Relaxed crystal structures

Cu6Zn3Si (P21/m), relaxed in r2SCAN:
{"group": "P2_1/m", "cell": {"a": 6.828, "b": 4.242, "c": 9.034, "beta": 111.36}, "sites": [["Cu", "2e", 0.0044, 0.25, 0.1659], ["Cu", "2e", 0.22, 0.25, 0.4695], ["Cu", "2e", 0.4129, 0.25, 0.28], ["Cu", "2e", 0.6038, 0.25, 0.0731], ["Cu", "2e", 0.7967, 0.25, 0.865], ["Cu", "2e", 0.9987, 0.25, 0.6689], ["Zn", "2e", 0.2007, 0.25, 0.9747], ["Zn", "2e", 0.4029, 0.25, 0.776], ["Zn", "2e", 0.8215, 0.25, 0.3706], ["Si", "2e", 0.6177, 0.25, 0.579]]}

Cu6ZnGa3 (P21/m), relaxed in r2SCAN:
{"group": "P2_1/m", "cell": {"a": 7.017, "b": 4.194, "c": 9.15, "beta": 110.35}, "sites": [["Cu", "2e", -0.0009, 0.25, 0.33], ["Cu", "2e", 0.1964, 0.25, 0.1328], ["Cu", "2e", 0.3947, 0.25, 0.9304], ["Cu", "2e", 0.6014, 0.25, 0.731], ["Cu", "2e", 0.7935, 0.25, 0.5322], ["Cu", "2e", 0.9962, 0.25, 0.8298], ["Zn", "2e", 0.3896, 0.25, 0.4293], ["Ga", "2e", 0.1817, 0.25, 0.6282], ["Ga", "2e", 0.5843, 0.25, 0.226], ["Ga", "2e", 0.8063, 0.25, 0.0272]]}

LiCu6Al3 (P21/m), relaxed in r2SCAN:
{"group": "P2_1/m", "cell": {"a": 6.957, "b": 4.208, "c": 9.245, "beta": 112.95}, "sites": [["Li", "2e", 0.0416, 0.25, 0.4257], ["Cu", "2e", 0.1353, 0.25, 0.7343], ["Cu", "2e", 0.3337, 0.25, 0.327], ["Cu", "2e", 0.5399, 0.25, 0.9307], ["Cu", "2e", 0.726, 0.25, 0.5251], ["Cu", "2e", 0.8341, 0.25, 0.8217], ["Cu", "2e", 0.9389, 0.25, 0.1272], ["Al", "2e", 0.2264, 0.25, 0.0275], ["Al", "2e", 0.4398, 0.25, 0.6269], ["Al", "2e", 0.6492, 0.25, 0.2265]]}

LiCu6Zn3 (P21/m), relaxed in r2SCAN:
{"group": "P2_1/m", "cell": {"a": 6.841, "b": 4.204, "c": 8.934, "beta": 108.79}, "sites": [["Li", "2e", 0.1049, 0.25, 0.0682], ["Cu", "2e", 0.1005, 0.25, 0.5641], ["Cu", "2e", 0.3054, 0.25, 0.3697], ["Cu", "2e", 0.4993, 0.25, 0.1671], ["Cu", "2e", 0.5042, 0.25, 0.6714], ["Cu", "2e", 0.6885, 0.25, 0.9644], ["Cu", "2e", 0.8901, 0.25, 0.7586], ["Zn", "2e", 0.2952, 0.25, 0.8659], ["Zn", "2e", 0.6962, 0.25, 0.4646], ["Zn", "2e", 0.9092, 0.25, 0.2646]]}
